Relaxed structures: In0.5625Ga0.4375As/In0.625Al0.375P on InP(001)

Each layer is strained to the substrate's lattice, and an alloy is one quasirandom cell.

A superlattice of the two layers (Al7As24Ga11In30P24), relaxed in r2SCAN:
96
Lattice="8.3226 0 0 0 8.3226 0 0 0 34.3348" pbc="T T T"
In 8.314 4.174 0.83
In 8.311 8.304 0.846
Ga 4.167 4.181 0.85
In 4.168 8.311 0.897
As 2.169 4.241 2.268
As 6.154 4.161 2.318
As 2.064 8.233 2.424
As 6.253 0.009 2.473
Ga 6.229 6.192 3.739
In 2.091 2.131 3.808
Ga 6.227 2.14 3.763
Ga 2.094 6.181 3.752
As 8.316 6.137 5.093
As 4.168 6.151 5.113
As 4.28 2.175 5.24
As 8.202 2.185 5.218
Ga 4.201 4.204 6.611
Ga 8.282 4.202 6.606
In 4.201 8.284 6.629
In 8.276 8.283 6.628
As 2.08 4.169 7.908
As 6.243 4.27 8.033
As 2.087 0.009 8.121
As 6.228 8.219 8.245
In 6.23 2.143 9.595
In 2.103 2.155 9.587
In 2.1 6.183 9.582
Ga 6.232 6.181 9.585
As 8.218 6.218 10.999
As 0.006 2.085 11.125
As 4.275 6.123 11.069
As 4.165 2.203 11.195
Ga 4.21 4.206 12.609
In 8.287 4.195 12.625
In 4.202 8.285 12.565
In 8.275 8.272 12.618
As 2.188 4.277 14.003
As 6.147 4.166 14.138
As 2.102 8.2 14.097
As 6.211 -0.001 14.232
In 2.121 2.106 15.472
Ga 6.194 2.111 15.542
Ga 2.128 6.206 15.509
Ga 6.201 6.214 15.54
As 0.013 6.219 16.812
As 8.24 2.094 16.883
As 4.154 6.149 16.945
As 4.236 2.171 17.015
Al 4.168 4.176 18.426
In 8.319 4.177 18.432
In 4.165 8.303 18.446
In 8.318 8.299 18.405
P 2.197 4.162 19.775
P 6.127 4.182 19.77
P 2.071 8.321 19.892
P 6.252 8.306 19.887
In 2.12 2.115 21.313
In 6.207 2.117 21.267
In 2.121 6.207 21.317
In 6.206 6.207 21.304
P 8.302 2.195 22.708
P 8.31 6.128 22.722
P 4.188 2.08 22.826
P 4.179 6.242 22.841
Al 8.286 4.159 24.041
Al 4.196 0.002 24.065
In 8.275 0.003 24.052
Al 4.195 4.158 24.054
P 2.078 4.159 25.19
P 2.186 0.001 25.308
P 6.241 4.161 25.372
P 6.123 0 25.487
In 2.116 2.118 26.695
Al 6.21 2.114 26.698
In 2.116 6.204 26.696
Al 6.21 6.208 26.7
P 8.22 2.073 27.98
P 8.219 6.25 27.986
P 4.269 2.2 28.089
P 4.27 6.123 28.095
In 4.199 0.004 29.427
In 8.284 4.158 29.435
In 8.281 0.003 29.469
Al 4.201 4.158 29.456
P 2.182 4.159 30.75
P 6.14 4.15 30.833
P 2.102 0.003 30.864
P 6.216 0.011 30.949
In 2.125 2.117 32.297
In 2.127 6.207 32.289
In 6.202 6.206 32.32
In 6.199 2.118 32.363
P 0.018 2.084 33.732
P 0.004 6.235 33.696
P 4.165 6.15 33.838
P 4.143 2.178 33.872
